Relaxed point defects in Li2HgSiO4 (Pmn21)

Each is one defect in a periodic cell, named by the atoms that it adds and removes. Nearby atoms may have rearranged, and its site needn't be the most stable one. Unless it was free, the lattice is the bulk crystal's, which may come from another functional.

One interstitial H atom (HHg8Li16O32Si8, charge -1), loosely relaxed in r2SCAN:
65
Lattice="6.5602 5.3108 -5.1261 6.5602 -5.3108 -5.1261 -6.5602 5.3108 -5.1261" pbc="T T T"
O 6.593 4.116 -13.759
Li 4.931 3.545 -12.888
Li 8.206 3.564 -12.822
O 3.28 1.145 -11.193
O 3.281 6.413 -11.202
O 9.84 1.437 -11.055
O 1.155 3.47 -11.072
O 5.408 3.465 -11.074
O 7.917 3.6 -10.897
O 1.323 8.84 -10.917
O 6.559 0.578 -10.594
Li 1.663 1.79 -10.309
Li 4.897 1.789 -10.309
Si 6.552 4.277 -10.289
Hg 3.281 4.515 -10.267
Li 1.638 7.03 -10.251
Si 0.015 9.588 -10.256
Li 8.152 1.775 -10.244
H 3.281 3.131 -9.418
O 0.037 4.109 -8.654
O 6.523 4.107 -8.656
O 6.526 -1.195 -8.632
O -1.989 7.012 -8.375
O 1.976 1.706 -8.341
O 4.585 1.704 -8.341
O -1.972 1.754 -8.322
O 8.533 1.754 -8.322
O 1.996 7.034 -8.304
O 9.84 -0.615 -8.108
O 3.279 -0.643 -8.025
Li 8.189 -1.766 -7.761
Li 4.913 -1.747 -7.695
Hg 0.016 0.988 -7.703
Si 3.28 0.964 -7.669
Hg 6.546 0.988 -7.703
Si 9.841 0.981 -7.721
Li -1.613 3.576 -7.727
Li 1.676 3.582 -7.721
Li 4.882 3.583 -7.722
Li 8.173 3.576 -7.727
Si -3.281 6.273 -7.683
Hg -0.006 6.329 -7.72
O 3.279 4.742 -7.553
Si 3.28 6.366 -7.51
O 3.28 1.158 -6.057
O 5.205 -1.712 -5.771
O -1.322 3.529 -5.791
O 1.261 3.494 -5.78
O 5.3 3.494 -5.781
O 6.563 -4.732 -5.469
O -0.036 0.596 -5.457
O 6.594 0.596 -5.456
Si 6.568 -1.033 -5.161
Li 1.643 1.7 -5.17
Li 4.918 1.701 -5.17
Hg 3.28 4.348 -5.203
Li 4.968 -3.537 -5.119
Hg 3.282 -1.073 -5.111
Li -1.638 1.72 -5.125
Hg -3.28 4.315 -5.145
Si -0.015 4.277 -5.129
O -1.997 1.723 -3.178
O 1.987 1.701 -3.249
O 3.28 -0.652 -2.856
Hg 0.005 1.017 -2.595

One interstitial H atom (HHg8Li16O32Si8, atomic moments summing to 0.8 μB), loosely relaxed in r2SCAN:
65
Lattice="6.5602 5.3108 -5.1261 6.5602 -5.3108 -5.1261 -6.5602 5.3108 -5.1261" pbc="T T T"
O 6.576 4.137 -13.747
Li 4.92 3.566 -12.881
Li 8.198 3.583 -12.836
Si 3.28 6.262 -12.808
O 3.281 1.134 -11.187
O 3.281 6.344 -11.158
O 9.841 1.279 -11.114
O 1.236 3.541 -10.988
O 5.325 3.54 -10.989
O 7.88 3.563 -10.902
O 1.306 8.85 -10.909
O 6.559 0.6 -10.592
Li 1.632 1.74 -10.321
Li 4.929 1.74 -10.32
Si 6.568 4.306 -10.256
Hg 3.281 4.359 -10.263
Li 1.63 7.029 -10.267
Li 8.179 1.739 -10.241
Si 0.008 9.612 -10.245
H 3.279 2.923 -9.394
O 6.544 -1.173 -8.621
O 0.013 4.132 -8.63
O 6.545 4.132 -8.631
O 1.987 1.746 -8.353
O 4.574 1.745 -8.353
O -1.984 7.04 -8.352
O -1.982 1.742 -8.295
O 8.543 1.742 -8.295
O 1.989 7.068 -8.33
O 9.84 -0.637 -8.08
O 3.279 -0.621 -8.026
Li 8.2 -1.745 -7.754
O 3.28 4.734 -7.826
Li 4.921 -1.728 -7.71
Hg 0.013 1.011 -7.707
Si 3.28 0.982 -7.671
Hg 6.549 1.011 -7.707
Li -1.633 3.578 -7.719
Li 1.632 3.592 -7.706
Li 4.927 3.592 -7.706
Li 8.192 3.578 -7.719
Si -3.28 6.283 -7.684
Hg 0.002 6.347 -7.723
Si 3.28 6.357 -7.603
O 3.28 1.164 -6.056
O 5.241 -1.748 -5.777
O -1.306 3.539 -5.784
O 1.283 3.534 -5.778
O 5.277 3.534 -5.779
O 6.562 -4.711 -5.467
O 0.002 0.611 -5.454
O 6.558 0.611 -5.454
Li 1.649 1.721 -5.152
Li 4.911 1.721 -5.153
Hg -3.28 4.281 -5.152
Hg 3.28 4.297 -5.211
Li 4.941 -3.572 -5.115
Hg 3.281 -1.068 -5.146
Si 6.552 -1.004 -5.129
Li -1.63 1.718 -5.141
Si -0.009 4.302 -5.119
O 1.984 1.729 -3.226
O -1.989 1.757 -3.204
O 3.279 -0.636 -2.898
Hg -0.002 1.036 -2.597

One interstitial H atom (HHg20Li40O80Si20, charge +1), relaxed in r2SCAN:
161
Lattice="13.1203 0 0 6.5602 -5.3108 -10.2522 6.5602 10.6216 -5.1261" pbc="T T T"
O 13.121 4.148 -13.733
O 19.68 4.148 -13.733
O 11.131 1.76 -13.468
O 15.108 1.768 -13.46
O 17.693 1.768 -13.461
O 21.67 1.76 -13.469
O 16.4 4.714 -13.085
O 22.961 4.71 -13.143
Hg 13.115 1.044 -12.851
Hg 19.686 1.044 -12.851
Hg 13.1 6.343 -12.85
Si 16.401 6.318 -12.931
Hg 19.699 6.343 -12.851
Si 16.401 1.004 -12.79
Si 22.961 0.996 -12.797
Li 11.476 3.583 -12.84
Li 14.75 3.585 -12.839
Li 18.051 3.585 -12.839
Li 21.325 3.583 -12.84
Si 22.961 6.32 -12.798
O 9.841 1.165 -11.175
O 16.401 1.185 -11.166
O 22.962 6.484 -11.176
O 16.406 6.624 -11.243
O 11.826 -1.765 -10.906
O 14.412 -1.757 -10.907
O 18.389 -1.757 -10.907
O 20.975 -1.765 -10.906
O 11.825 3.548 -10.906
O 14.406 3.55 -10.899
O 18.397 3.549 -10.899
O 20.978 3.545 -10.905
O 13.109 0.607 -10.588
O 19.693 0.607 -10.588
O 13.11 5.915 -10.589
O 19.698 5.912 -10.59
Li 8.187 -3.593 -10.317
Li 11.493 -3.592 -10.319
Li 14.758 -3.581 -10.274
Li 18.043 -3.581 -10.275
Hg 16.401 -1.06 -10.284
Hg 9.84 -1.047 -10.289
Li 11.476 1.721 -10.287
Li 14.728 1.681 -10.285
Li 18.074 1.68 -10.284
Li 21.326 1.719 -10.287
Hg 9.841 4.268 -10.278
Li 11.471 7.039 -10.278
Li 21.333 7.038 -10.279
Si 13.117 -0.999 -10.238
Si 19.684 -0.999 -10.238
Hg 16.402 3.999 -10.23
Si 13.107 4.311 -10.225
Si 19.697 4.308 -10.225
Li 14.612 7.032 -10.194
Li 18.208 7.026 -10.18
O 6.557 -1.162 -8.615
O 13.124 -1.161 -8.615
O 13.117 4.153 -8.605
O 19.685 4.152 -8.605
O 8.531 -3.541 -8.384
O 11.149 -3.539 -8.385
O 8.543 1.765 -8.354
O 11.137 1.766 -8.353
O 15.108 1.767 -8.354
O 17.692 1.767 -8.353
O 15.109 -3.539 -8.344
O 17.692 -3.539 -8.344
O 15.109 7.048 -8.347
O 17.697 7.045 -8.342
O 8.545 7.072 -8.346
O 11.138 7.071 -8.345
O 9.841 -0.602 -7.999
O 16.4 -0.604 -8.028
O 9.84 4.707 -8.02
O 16.4 4.676 -8.037
Li 8.182 -1.696 -7.732
Li 11.499 -1.693 -7.734
Li 14.758 -1.715 -7.719
Li 18.042 -1.714 -7.718
Si 9.84 1.013 -7.69
Si 16.4 1.003 -7.678
Hg 6.558 1.051 -7.722
Hg 13.123 1.053 -7.724
Li 8.204 3.59 -7.711
Li 11.477 3.591 -7.711
Li 14.745 3.585 -7.698
Li 18.056 3.585 -7.697
Si 9.841 6.315 -7.673
Hg 13.111 6.349 -7.681
Si 16.401 6.281 -7.675
Hg 19.696 6.345 -7.676
Li 8.184 8.898 -7.729
Li 11.495 8.898 -7.729
Li 14.762 8.88 -7.701
Li 18.038 8.878 -7.701
O 9.84 1.225 -6.064
O 16.399 1.166 -6.055
O 9.84 6.491 -6.05
O 16.4 6.453 -6.056
H 9.885 -3.028 -6.021
O 5.285 -1.763 -5.786
O 7.895 -1.774 -5.771
O 11.778 -1.78 -5.769
O 14.389 -1.766 -5.787
O 14.409 3.543 -5.775
O 18.391 3.544 -5.774
O 7.855 3.568 -5.778
O 11.825 3.567 -5.778
O 7.846 8.858 -5.774
O 11.834 8.859 -5.774
O 14.417 8.853 -5.772
O 18.383 8.853 -5.772
O 6.586 0.601 -5.465
O 13.089 0.598 -5.467
O 6.551 5.922 -5.438
O 13.13 5.922 -5.441
Hg 16.397 -1.055 -5.177
Li 4.924 1.711 -5.153
Li 14.753 1.709 -5.153
Hg 9.84 9.51 -5.213
Si 6.583 -1.007 -5.117
Si 13.091 -1.01 -5.118
Hg 9.834 -0.829 -5.075
Li 8.19 1.758 -5.148
Li 11.489 1.757 -5.148
Hg 16.399 4.245 -5.149
Si 6.557 4.311 -5.099
Hg 9.84 4.281 -5.145
Si 13.123 4.311 -5.1
Li 8.199 7.026 -5.14
Li 11.482 7.026 -5.141
Li 14.774 7.025 -5.147
Li 18.025 7.025 -5.147
Si 6.55 9.622 -5.104
Si 13.13 9.622 -5.104
Hg 16.4 9.572 -5.139
O 6.583 -1.177 -3.494
O 13.095 -1.179 -3.495
O 6.561 4.136 -3.479
O 13.119 4.137 -3.48
O 4.572 1.749 -3.214
O 15.107 1.749 -3.214
O 8.551 1.756 -3.209
O 11.129 1.757 -3.209
O 3.279 -0.625 -2.907
O 9.84 4.706 -2.881
O 16.4 4.698 -2.892
O 9.841 -0.606 -2.847
Hg 6.56 1.041 -2.601
Hg 13.12 1.04 -2.602
Li 4.919 3.584 -2.589
Li 8.199 3.591 -2.586
Li 11.481 3.592 -2.586
Li 14.76 3.583 -2.59
Si 3.279 0.982 -2.548
Si 9.84 1.012 -2.513
O 3.28 1.134 -0.922
O 9.84 1.178 -0.897
O 6.569 0.604 -0.333
O 13.112 0.604 -0.334
